Relaxed structures: Fd-3m HfW2(110) on F-43m BeSe(110)

1 cell of HfW2(110) on 2 of BeSe(110), with [1-10] along [001]; the film is strained by −3.5% and −3.5% in the plane and +2.6% along its normal. The learned potential PET-MAD placed the film on the substrate, for up to three pairs of terminations. DFT then relaxed up to 6 Å on each side of the interface, with the rest of the substrate held and the rest of the film rigid, and the same atoms of each slab alone.

The interface (20 Be, 10 Hf, 20 Se and 20 W atoms), relaxed in r2SCAN+rVV10:
70
Lattice="0 5.1555 0 -7.291 0 0 0 0 44.8" pbc="T T F"
Se -7.289 1.208 7.086
Se -3.643 1.208 7.086
Be -5.466 2.209 7.634
Be -1.821 2.209 7.634
Be -7.288 0.011 8.964
Be -3.643 0.011 8.964
Se -5.467 3.871 9.027
Se -1.821 3.871 9.027
Se -7.29 1.28 10.834
Se -3.645 1.28 10.834
Be -5.467 2.573 10.855
Be -1.821 2.573 10.855
Be -3.646 0 12.655
Be 0 0 12.655
Se -5.468 3.867 12.655
Se -1.823 3.867 12.655
Se -3.646 1.289 14.478
Se 0 1.289 14.478
Be -5.468 2.578 14.478
Be -1.823 2.578 14.478
Be -3.646 0 16.3
Be 0 0 16.3
Se -5.468 3.867 16.3
Se -1.823 3.867 16.3
Se -3.646 1.289 18.123
Se 0 1.289 18.123
Be -5.468 2.578 18.123
Be -1.823 2.578 18.123
Se -5.457 3.891 19.897
Be -0.027 5.097 19.887
Be -3.644 0.033 20.002
Se -1.857 3.848 20.007
Se -0.02 1.312 21.597
Be -5.446 2.52 21.596
Be -1.866 2.528 21.845
Se -3.677 1.242 21.914
Be -6.811 0.552 23.493
Se -5.365 3.705 23.501
Se -1.589 3.29 24.094
Be -4.482 0.811 24.406
W -6.43 2.201 25.4
Hf -1.806 0.838 25.605
W -6.408 4.826 25.61
Hf -3.718 3.443 25.67
W -4.55 0.892 26.856
W -0.881 3.446 26.905
Hf -7.279 0.869 28.3
W -2.724 2.155 28.26
Hf -5.481 3.452 28.285
W -2.717 4.736 28.271
W -4.543 0.873 29.657
W -0.899 3.445 29.665
Hf -1.815 0.871 31.053
W -6.367 2.159 31.052
Hf -3.629 3.449 31.054
W -6.369 4.736 31.054
W -4.546 0.871 32.425
W -0.899 3.447 32.424
Hf -7.276 0.871 33.804
W -2.723 2.159 33.768
Hf -5.458 3.449 33.804
W -2.722 4.737 33.767
W -4.551 0.871 35.184
W -0.89 3.448 35.182
Hf -1.772 0.87 36.435
Hf -3.671 3.452 36.438
W -6.361 2.154 36.659
W -6.368 4.733 36.664
W -4.265 0.87 37.717
W -1.167 3.441 37.714

The strained slab of Fd-3m HfW2(110) alone (10 Hf and 20 W atoms), relaxed in r2SCAN+rVV10:
30
Lattice="0 5.1555 0 -7.291 0 0 0 0 25.6" pbc="T T F"
W -6.435 2.141 6.678
W -6.437 4.719 6.678
Hf -1.797 0.853 6.813
Hf -3.784 3.431 6.813
W -4.619 0.853 8.016
W -0.962 3.43 8.016
Hf -0.03 0.853 9.406
W -2.791 2.142 9.416
Hf -5.551 3.43 9.406
W -2.791 4.719 9.416
W -4.612 0.853 10.814
W -0.97 3.43 10.813
Hf -1.884 0.853 12.196
W -6.435 2.142 12.196
Hf -3.697 3.431 12.197
W -6.437 4.719 12.197
W -4.614 0.854 13.568
W -0.967 3.43 13.567
Hf -0.054 0.853 14.947
W -2.791 2.141 14.911
Hf -5.526 3.432 14.947
W -2.79 4.72 14.91
W -4.62 0.853 16.327
W -0.959 3.43 16.326
Hf -1.84 0.853 17.578
Hf -3.739 3.435 17.581
W -6.429 2.137 17.802
W -6.436 4.716 17.807
W -4.333 0.853 18.86
W -1.236 3.423 18.857

The interface (20 Be, 10 Hf, 20 Se and 20 W atoms), relaxed in r2SCAN+rVV10:
70
Lattice="0 5.1555 0 -7.291 0 0 0 0 44.8" pbc="T T F"
Se -7.289 1.208 6.958
Se -3.643 1.208 6.958
Be -5.466 2.209 7.506
Be -1.821 2.209 7.506
Be -7.288 0.011 8.836
Be -3.643 0.011 8.836
Se -5.467 3.871 8.898
Se -1.821 3.871 8.898
Se -7.29 1.28 10.705
Se -3.645 1.28 10.705
Be -5.467 2.573 10.727
Be -1.821 2.573 10.727
Be -3.646 0 12.526
Be 0 0 12.526
Se -5.468 3.867 12.526
Se -1.823 3.867 12.526
Se -3.646 1.289 14.349
Se 0 1.289 14.349
Be -5.468 2.578 14.349
Be -1.823 2.578 14.349
Be -3.646 0 16.172
Be 0 0 16.172
Se -5.468 3.867 16.172
Se -1.823 3.867 16.172
Se -3.646 1.289 17.995
Se 0 1.289 17.995
Be -5.468 2.578 17.995
Be -1.823 2.578 17.995
Be -3.654 0.034 19.836
Se -5.465 3.874 19.806
Se -1.827 3.874 19.788
Be -7.285 5.114 19.792
Be -1.902 2.447 21.485
Be -5.387 2.517 21.534
Se -3.67 1.225 21.675
Se -7.271 1.311 21.676
Se -1.932 3.852 23.205
Se -5.42 3.855 23.504
Be -0.363 0.049 23.561
W -7.266 2.298 24.44
Be -3.758 4.805 24.737
W -1.767 1.01 25.787
W -1.796 3.575 25.78
Hf -4.536 2.318 25.882
Hf -6.35 4.902 25.929
W -3.602 4.892 27.129
W -7.231 2.309 27.198
W -5.418 1.019 28.574
Hf -2.688 2.311 28.569
W -5.417 3.595 28.573
Hf -0.888 4.886 28.564
W -7.255 2.305 29.962
W -3.6 4.884 29.961
W -1.776 1.018 31.345
Hf -4.513 2.308 31.344
W -1.774 3.596 31.344
Hf -6.327 4.886 31.345
W -7.249 2.307 32.722
W -3.592 4.884 32.708
W -5.395 1.01 34.074
Hf -2.681 2.307 34.102
W -5.396 3.604 34.076
Hf -0.891 4.885 34.097
W -7.243 2.308 35.419
W -3.568 4.884 35.538
Hf -4.531 2.31 36.713
Hf -6.366 4.885 36.718
W -1.798 1.004 36.869
W -1.794 3.611 36.876
W -7.116 2.305 37.935

The strained slab of Fd-3m HfW2(110) alone (10 Hf and 20 W atoms), relaxed in r2SCAN+rVV10:
30
Lattice="0 5.1555 0 -7.291 0 0 0 0 26.88" pbc="T T F"
W -7.186 2.323 6.763
W -1.822 1.024 7.882
W -1.822 3.622 7.881
Hf -4.575 2.323 7.975
Hf -6.413 4.901 8.007
W -3.609 4.9 9.214
W -7.284 2.323 9.33
W -5.444 1.031 10.669
Hf -2.727 2.323 10.651
W -5.444 3.615 10.669
Hf -0.922 4.901 10.66
W -7.281 2.323 12.057
W -3.625 4.9 12.053
W -1.805 1.033 13.44
Hf -4.543 2.323 13.44
W -1.804 3.612 13.439
Hf -6.356 4.902 13.441
W -7.278 2.323 14.817
W -3.622 4.9 14.803
W -5.425 1.026 16.17
Hf -2.711 2.323 16.198
W -5.426 3.619 16.172
Hf -0.921 4.9 16.192
W -7.272 2.323 17.514
W -3.598 4.9 17.634
Hf -4.561 2.325 18.808
Hf -6.396 4.901 18.814
W -1.827 1.02 18.965
W -1.824 3.627 18.972
W -7.146 2.321 20.031

The interface (20 Be, 10 Hf, 20 Se and 20 W atoms), relaxed in r2SCAN+rVV10:
70
Lattice="0 5.1555 0 -7.291 0 0 0 0 43.2" pbc="T T F"
Se -7.289 1.208 6.584
Se -3.643 1.208 6.584
Be -5.466 2.209 7.132
Be -1.821 2.209 7.132
Be -7.288 0.011 8.462
Be -3.643 0.011 8.462
Se -5.467 3.871 8.524
Se -1.821 3.871 8.524
Se -7.29 1.28 10.332
Se -3.645 1.28 10.332
Be -5.467 2.573 10.353
Be -1.821 2.573 10.353
Be -3.646 0 12.153
Be 0 0 12.153
Se -5.468 3.867 12.153
Se -1.823 3.867 12.153
Se -3.646 1.289 13.976
Se 0 1.289 13.976
Be -5.468 2.578 13.976
Be -1.823 2.578 13.976
Be -3.646 0 15.798
Be 0 0 15.798
Se -5.468 3.867 15.798
Se -1.823 3.867 15.798
Se -3.646 1.289 17.621
Se 0 1.289 17.621
Be -5.468 2.578 17.621
Be -1.823 2.578 17.621
Se -5.461 3.872 19.361
Se -1.805 3.829 19.484
Be -3.61 5.129 19.466
Be -0.008 5.138 19.472
Be -5.454 2.385 20.957
Be -1.787 2.432 21.219
Se -3.619 1.208 21.346
Se -7.278 1.174 21.386
Se -5.374 3.658 22.746
Se -1.737 3.59 23.418
Be -4.607 0.116 23.902
Be -6.16 2.077 23.974
W -7.148 4.912 24.417
W -3.634 2.354 24.483
Hf -0.84 2.312 25.839
Hf -2.654 4.924 25.842
W -5.403 1.035 25.942
W -5.397 3.621 25.915
W -3.547 2.321 27.238
W -7.246 4.894 27.229
W -1.748 1.026 28.622
Hf -6.303 2.313 28.619
W -1.748 3.604 28.615
Hf -4.49 4.896 28.617
W -3.571 2.313 30.015
W -7.218 4.892 30.016
W -5.396 1.024 31.385
Hf -0.842 2.314 31.385
W -5.394 3.603 31.384
Hf -2.656 4.892 31.386
W -3.567 2.314 32.743
W -7.219 4.891 32.745
W -1.747 1.025 34.127
Hf -6.28 2.314 34.134
W -1.748 3.603 34.129
Hf -4.509 4.892 34.133
W -3.571 2.314 35.559
W -7.211 4.892 35.565
Hf -0.794 2.315 36.699
Hf -2.701 4.893 36.697
W -5.39 1.027 36.843
W -5.391 3.602 36.843

The strained slab of Fd-3m HfW2(110) alone (10 Hf and 20 W atoms), relaxed in r2SCAN+rVV10:
30
Lattice="0 5.1555 0 -7.291 0 0 0 0 25.6" pbc="T T F"
W -3.234 1.5 6.71
W -0.015 4.078 6.71
W -5.27 0.211 7.809
W -5.27 2.789 7.808
Hf -0.703 1.5 7.966
Hf -2.546 4.077 7.966
W -3.451 1.5 9.253
W -7.09 4.078 9.254
Hf -6.172 1.5 10.63
Hf -4.368 4.077 10.63
W -1.625 0.211 10.664
W -1.625 2.789 10.664
W -3.447 1.499 12.032
W -7.094 4.079 12.033
W -5.271 0.21 13.402
Hf -0.718 1.5 13.402
W -5.27 2.789 13.401
Hf -2.532 4.079 13.403
W -3.443 1.5 14.76
W -7.095 4.077 14.762
W -1.623 0.211 16.144
W -1.623 2.789 16.145
Hf -6.155 1.5 16.151
Hf -4.385 4.078 16.15
W -3.447 1.5 17.576
W -7.087 4.078 17.582
Hf -0.67 1.501 18.715
Hf -2.576 4.079 18.714
W -5.266 0.213 18.86
W -5.266 2.788 18.86
